Relaxed surfaces of Zn3Ta2O8 (C2/c)

Miller indices refer to the conventional cell with roughly a = 8.9 Å, b = 8.4 Å, c = 9.5 Å, beta = 116.1°. A slab's termination, or an adsorbate's site, needn't be the most stable one. Unless it was free, the lattice is the bulk crystal's, which may come from another functional.

A (001) slab (32 O, 8 Ta and 12 Zn atoms), relaxed in r2SCAN:
52
Lattice="6.1099 0 0 0.6417 12.203 0 0 0 23.3613" pbc="T T F"
O 3.549 5.623 7.67
O 3.87 11.724 7.67
O 1.109 2.071 8.147
O 1.429 8.173 8.147
Zn 4.914 0.069 8.289
Zn 5.235 6.17 8.289
O 0.815 5.433 8.632
O 1.136 11.535 8.632
Ta 2.021 0.551 8.65
Ta 2.342 6.653 8.65
O 3.848 1.758 8.753
O 4.169 7.86 8.753
Zn 0.943 3.584 9.312
Zn 1.264 9.685 9.312
O 5.312 3.585 10.374
O 5.633 9.686 10.374
O 2.379 0.658 10.522
O 2.7 6.76 10.522
Ta 4.019 2.221 10.578
Ta 4.34 8.323 10.578
O 2.378 3.4 10.724
O 2.699 9.502 10.724
O 5.215 0.747 10.913
O 5.536 6.849 10.913
Zn 5.14 5.079 11.594
Zn 5.461 11.181 11.594
Zn 0.926 0.676 11.767
Zn 1.247 6.778 11.767
O 0.851 5.008 12.448
O 1.172 11.11 12.448
O 3.688 2.355 12.637
O 4.008 8.457 12.637
Ta 2.047 3.534 12.783
O 3.687 5.097 12.839
Ta 2.367 9.635 12.783
O 4.008 11.199 12.839
O 0.754 2.17 12.987
O 1.075 8.272 12.987
Zn 5.123 2.172 14.049
Zn 5.444 8.273 14.049
O 2.218 3.997 14.608
O 2.539 10.099 14.608
O 5.251 0.322 14.729
Ta 4.045 5.204 14.711
O 5.571 6.424 14.729
Ta 4.366 11.306 14.711
Zn 1.152 5.686 15.072
Zn 1.473 11.788 15.072
O 4.957 3.684 15.215
O 5.278 9.786 15.215
O 2.517 0.132 15.691
O 2.838 6.234 15.691

A (001) slab with OH added as an adsorbate (1 H, 33 O, 8 Ta and 12 Zn atoms, net moment 1 μB), relaxed in r2SCAN with the first 28 atoms held:
54
Lattice="6.1099 0 0 0.6417 12.203 0 0 0 23.3613" pbc="T T F"
O 3.549 5.623 6.42
O 3.87 11.724 6.42
O 1.109 2.071 6.897
O 1.429 8.173 6.897
Zn 4.914 0.069 7.039
Zn 5.235 6.17 7.039
Ta 2.021 0.551 7.4
O 0.815 5.433 7.382
Ta 2.342 6.653 7.4
O 1.136 11.535 7.382
O 3.848 1.758 7.503
O 4.169 7.86 7.503
Zn 0.943 3.584 8.062
Zn 1.264 9.685 8.062
O 5.312 3.585 9.124
O 5.633 9.686 9.124
O 2.379 0.658 9.272
Ta 4.019 2.221 9.328
O 2.7 6.76 9.272
Ta 4.34 8.323 9.328
O 2.378 3.4 9.474
O 2.699 9.502 9.474
O 5.215 0.747 9.663
O 5.536 6.849 9.663
Zn 5.14 5.079 10.344
Zn 5.461 11.181 10.344
Zn 0.926 0.676 10.517
Zn 1.247 6.778 10.517
O 3.708 2.313 11.348
O 0.862 5.042 11.327
O 4.031 8.5 11.326
O 1.126 11.154 11.399
Ta 2.365 9.597 11.513
O 3.896 11.312 11.489
Ta 2.149 3.515 11.572
O 0.792 2.195 11.693
O 3.725 5.023 11.663
O 0.998 8.327 11.664
Zn 5.175 2.283 12.704
Zn 5.391 8.482 12.828
Zn 0.479 5.528 13.304
O 2.818 9.826 13.31
O 2.379 3.805 13.401
Ta 4.101 11.475 13.353
O 4.856 0.592 13.503
O 5.252 4.036 13.473
O 5.037 6.73 13.49
Zn 0.943 11.478 13.598
Ta 3.6 5.462 13.703
O 2.068 6.457 13.728
O 5.525 10.172 13.776
O 1.96 0.054 14.103
O 3.822 5.055 15.556
H 4.225 4.304 15.994

A (001) slab with OH added as an adsorbate (1 H, 33 O, 8 Ta and 12 Zn atoms, net moment 1 μB), relaxed in r2SCAN with the first 28 atoms held:
54
Lattice="6.1099 0 0 0.6417 12.203 0 0 0 23.3613" pbc="T T F"
O 3.549 5.623 6.42
O 3.87 11.724 6.42
O 1.109 2.071 6.897
O 1.429 8.173 6.897
Zn 4.914 0.069 7.039
Zn 5.235 6.17 7.039
Ta 2.021 0.551 7.4
O 0.815 5.433 7.382
Ta 2.342 6.653 7.4
O 1.136 11.535 7.382
O 3.848 1.758 7.503
O 4.169 7.86 7.503
Zn 0.943 3.584 8.062
Zn 1.264 9.685 8.062
O 5.312 3.585 9.124
O 5.633 9.686 9.124
O 2.379 0.658 9.272
Ta 4.019 2.221 9.328
O 2.7 6.76 9.272
Ta 4.34 8.323 9.328
O 2.378 3.4 9.474
O 2.699 9.502 9.474
O 5.215 0.747 9.663
O 5.536 6.849 9.663
Zn 5.14 5.079 10.344
Zn 5.461 11.181 10.344
Zn 0.926 0.676 10.517
Zn 1.247 6.778 10.517
O 0.89 4.988 11.153
O 1.175 11.119 11.202
O 3.653 2.276 11.359
O 3.995 8.46 11.365
Ta 2.364 9.64 11.514
Ta 2.082 3.57 11.562
O 4.023 11.186 11.611
O 0.77 2.179 11.748
O 3.772 4.966 11.708
O 1.066 8.295 11.691
Zn 5.122 2 12.629
Zn 5.436 8.261 12.74
O 5.535 6.412 13.251
O 2.177 3.994 13.412
O 2.546 10.062 13.36
O 5.273 0.239 13.495
Ta 4.369 11.239 13.489
Ta 4.084 5.198 13.624
Zn 1.498 11.73 13.85
O 4.482 3.269 13.963
O 5.277 9.717 13.983
Zn 1.048 5.596 14.091
O 2.81 6.263 14.397
O 2.539 0.061 14.504
O 5.599 4.89 15.133
H 5.587 4.084 15.661

A (001) slab (32 O, 8 Ta and 12 Zn atoms), relaxed in r2SCAN with the first 28 atoms held:
52
Lattice="6.1099 0 0 0.6417 12.203 0 0 0 23.3613" pbc="T T F"
O 3.549 5.623 6.42
O 3.87 11.724 6.42
O 1.109 2.071 6.897
O 1.429 8.173 6.897
Zn 4.914 0.069 7.039
Zn 5.235 6.17 7.039
Ta 2.021 0.551 7.4
O 0.815 5.433 7.382
Ta 2.342 6.653 7.4
O 1.136 11.535 7.382
O 3.848 1.758 7.503
O 4.169 7.86 7.503
Zn 0.943 3.584 8.062
Zn 1.264 9.685 8.062
O 5.312 3.585 9.124
O 5.633 9.686 9.124
O 2.379 0.658 9.272
Ta 4.019 2.221 9.328
O 2.7 6.76 9.272
Ta 4.34 8.323 9.328
O 2.378 3.4 9.474
O 2.699 9.502 9.474
O 5.215 0.747 9.663
O 5.536 6.849 9.663
Zn 5.14 5.079 10.344
Zn 5.461 11.181 10.344
Zn 0.926 0.676 10.517
Zn 1.247 6.778 10.517
O 3.738 2.41 11.336
O 4.058 8.509 11.336
O 0.81 5.049 11.396
O 1.13 11.15 11.395
Ta 2.067 3.505 11.526
O 3.576 5.225 11.487
Ta 2.387 9.605 11.526
O 3.897 11.325 11.487
O 0.731 2.2 11.706
O 1.051 8.301 11.706
Zn 5.118 2.399 12.84
Zn 5.437 8.501 12.841
O 2.517 3.736 13.317
O 2.836 9.838 13.317
Ta 3.784 5.401 13.352
Ta 4.104 11.502 13.352
O 4.839 0.627 13.5
O 5.159 6.73 13.503
Zn 0.609 5.432 13.586
Zn 0.931 11.531 13.586
O 5.217 4.098 13.767
O 5.537 10.199 13.768
O 1.954 0.078 14.083
O 2.275 6.18 14.082

A (001) slab (32 O, 8 Ta and 12 Zn atoms), relaxed in HSE06+D4 with the first 28 atoms held:
52
Lattice="6.1099 0 0 0.6417 12.203 0 0 0 23.3613" pbc="T T F"
O 3.549 5.623 6.42
O 3.87 11.724 6.42
O 1.109 2.071 6.897
O 1.429 8.173 6.897
Zn 4.914 0.069 7.039
Zn 5.235 6.17 7.039
Ta 2.021 0.551 7.4
O 0.815 5.433 7.382
Ta 2.342 6.653 7.4
O 1.136 11.535 7.382
O 3.848 1.758 7.503
O 4.169 7.86 7.503
Zn 0.943 3.584 8.062
Zn 1.264 9.685 8.062
O 5.312 3.585 9.124
O 5.633 9.686 9.124
O 2.379 0.658 9.272
Ta 4.019 2.221 9.328
O 2.7 6.76 9.272
Ta 4.34 8.323 9.328
O 2.378 3.4 9.474
O 2.699 9.502 9.474
O 5.215 0.747 9.663
O 5.536 6.849 9.663
Zn 5.14 5.079 10.344
Zn 5.461 11.181 10.344
Zn 0.926 0.676 10.517
Zn 1.247 6.778 10.517
O 3.739 2.413 11.32
O 4.058 8.512 11.32
O 0.815 5.044 11.389
O 1.136 11.145 11.388
Ta 2.073 3.513 11.51
O 3.573 5.21 11.487
Ta 2.393 9.613 11.51
O 3.894 11.31 11.487
O 0.745 2.21 11.693
O 1.064 8.311 11.693
Zn 5.123 2.382 12.824
Zn 5.442 8.484 12.825
O 2.52 3.729 13.301
Ta 3.783 5.377 13.349
O 2.839 9.831 13.3
Ta 4.103 11.478 13.349
O 4.838 0.603 13.473
O 5.158 6.705 13.475
Zn 0.612 5.42 13.586
Zn 0.934 11.519 13.585
O 5.212 4.085 13.759
O 5.532 10.186 13.76
O 1.967 0.057 14.088
O 2.288 6.159 14.086

A (001) slab with OH added as an adsorbate (1 H, 33 O, 8 Ta and 12 Zn atoms, net moment 1 μB), relaxed in HSE06+D4 with the first 28 atoms held:
54
Lattice="6.1099 0 0 0.6417 12.203 0 0 0 23.3613" pbc="T T F"
O 3.549 5.623 6.42
O 3.87 11.724 6.42
O 1.109 2.071 6.897
O 1.429 8.173 6.897
Zn 4.914 0.069 7.039
Zn 5.235 6.17 7.039
Ta 2.021 0.551 7.4
O 0.815 5.433 7.382
Ta 2.342 6.653 7.4
O 1.136 11.535 7.382
O 3.848 1.758 7.503
O 4.169 7.86 7.503
Zn 0.943 3.584 8.062
Zn 1.264 9.685 8.062
O 5.312 3.585 9.124
O 5.633 9.686 9.124
O 2.379 0.658 9.272
Ta 4.019 2.221 9.328
O 2.7 6.76 9.272
Ta 4.34 8.323 9.328
O 2.378 3.4 9.474
O 2.699 9.502 9.474
O 5.215 0.747 9.663
O 5.536 6.849 9.663
Zn 5.14 5.079 10.344
Zn 5.461 11.181 10.344
Zn 0.926 0.676 10.517
Zn 1.247 6.778 10.517
O 3.729 2.359 11.331
O 4.046 8.514 11.317
O 0.834 5.045 11.356
O 1.134 11.149 11.396
Ta 2.145 3.545 11.538
Ta 2.381 9.612 11.501
O 3.898 11.306 11.498
O 3.625 5.108 11.563
O 0.805 2.211 11.677
O 1.035 8.33 11.665
Zn 5.199 2.257 12.7
Zn 5.428 8.489 12.804
O 2.824 9.822 13.298
O 2.448 3.793 13.363
Zn 0.596 5.523 13.423
Ta 4.1 11.457 13.36
O 4.849 0.57 13.5
O 5.368 4.021 13.495
Ta 3.699 5.453 13.501
O 5.122 6.717 13.46
Zn 0.946 11.476 13.614
O 2.198 6.422 13.842
O 5.525 10.166 13.779
O 1.974 0.039 14.119
O 4.228 4.706 15.289
H 3.848 3.858 15.537
